Relaxed surfaces of ZnBa2N2 (I4/mmm)

Miller indices refer to the conventional cell with roughly a = 4.2 Å, c = 13.1 Å. A slab's termination, or an adsorbate's site, needn't be the most stable one. Unless it was free, the lattice is the bulk crystal's, which may come from another functional.

A (110) slab (10 Ba, 10 N and 5 Zn atoms), relaxed in r2SCAN:
25
Lattice="5.9049 0 0 -2.9525 6.4511 0 0 0 27.6098" pbc="T T F"
Ba 2.952 2.08 7.932
Ba 0 4.372 7.932
Zn 0 0 7.96
N 0 1.826 8.072
N 2.952 4.625 8.072
Zn 2.952 0 10.793
N 2.952 1.82 10.781
N 0 4.631 10.781
Ba 0 1.99 10.856
Ba 2.952 4.461 10.856
Zn 0 0 13.805
N 0 1.819 13.805
Ba 2.952 2.01 13.805
Ba 0 4.441 13.805
N 2.952 4.632 13.805
Zn 2.952 0 16.817
N 2.952 1.82 16.829
Ba 0 1.99 16.754
Ba 2.952 4.461 16.754
N 0 4.631 16.829
N 0 1.826 19.538
N 2.952 4.625 19.538
Zn 0 0 19.65
Ba 2.952 2.08 19.678
Ba 0 4.372 19.678

A (211) slab (12 Ba, 12 N and 6 Zn atoms), relaxed in r2SCAN:
30
Lattice="7.0946 0 0 3.4086 8.5781 0 0 0 26.3134" pbc="T T F"
Ba 7.703 3.608 7.91
N 2.86 4.669 8.647
Zn 4.619 5.118 8.629
N 6.37 5.638 8.912
Ba 8.649 6.843 9.312
Ba 5.388 8.318 9.77
N 7.613 2.188 10.191
Zn 5.916 1.513 10.281
N 4.274 0.769 10.507
Ba 2.857 3.231 10.914
Ba 6.456 4.816 11.616
N 8.835 5.904 12.055
Zn 3.433 6.57 12.177
N 5.111 7.289 12.245
Ba 7.464 8.298 12.965
Ba 0.582 1.256 13.349
N 2.935 2.266 14.068
Zn 4.613 2.985 14.137
N 6.306 3.651 14.258
Ba 8.684 4.738 14.697
Ba 5.188 6.324 15.399
N 0.363 0.207 15.807
Zn 9.224 8.042 16.032
N 7.527 7.367 16.123
Ba 2.658 1.237 16.543
Ba 6.492 2.711 17.001
N 1.676 3.916 17.402
Zn 3.427 4.436 17.684
N 5.186 4.885 17.666
Ba 7.438 5.947 18.403

A (101) slab (8 Ba, 8 N and 4 Zn atoms), relaxed in r2SCAN:
20
Lattice="4.1754 0 0 -2.0877 6.7805 0 0 0 30.4544" pbc="T T F"
Ba 2.088 1.621 7.984
N 2.088 3.856 9.202
Zn 2.088 5.664 9.161
N 0 0.73 9.374
Ba 0 3.125 10.696
Ba 2.088 0.074 11.835
N 2.088 2.447 12.959
Zn 2.088 4.244 13.25
N 2.088 6.045 13.528
Ba 0 1.658 14.639
Ba 0 5.475 15.815
N 2.088 1.088 16.927
Zn 2.088 2.889 17.204
N 2.088 4.686 17.496
Ba 0 0.278 18.62
Ba 0 4.008 19.758
N 0 6.403 21.08
Zn 2.088 1.469 21.294
N 2.088 3.277 21.252
Ba 2.088 5.512 22.47
